Relaxed structures from a DFT study of a free-standing (10-10) film of 6 cation layers cut from wurtzite (P63mc) GaN; in-plane lattice relaxed, with areas as cut, bare

They can include metastable forms, forms that only their symmetry keeps from distorting, and reference structures, such as a clean host or a free molecule. Many lattices were held, and may come from another functional. Learned potentials proposed many of the starting structures, and made any amorphous part.

A film (12 Ga and 12 N atoms), relaxed in r2SCAN+rVV10 with the lattice free:
24
Lattice="3.2065 -0.0003 0 -0.0006 5.203 0 0 0 28.6" pbc="T T F"
N 3.184 1.948 7.01
Ga 3.185 0.148 7.251
Ga 1.581 2.571 7.797
N 1.581 4.527 7.872
N 1.582 1.958 9.73
Ga 1.582 0.012 9.77
Ga 3.185 2.583 10.622
N 3.185 4.549 10.635
Ga 3.186 0 12.48
N 3.185 1.956 12.478
Ga 1.582 2.598 13.379
N 1.582 4.556 13.378
N 1.582 1.954 15.222
Ga 1.582 5.199 15.221
Ga 3.185 2.601 16.12
N 3.185 4.556 16.122
N 3.185 1.946 17.965
Ga 3.184 5.183 17.979
Ga 1.582 2.611 18.83
N 1.581 4.557 18.87
N 1.581 1.922 20.728
Ga 1.58 5.169 20.803
Ga 3.184 2.747 21.35
N 3.184 4.547 21.59
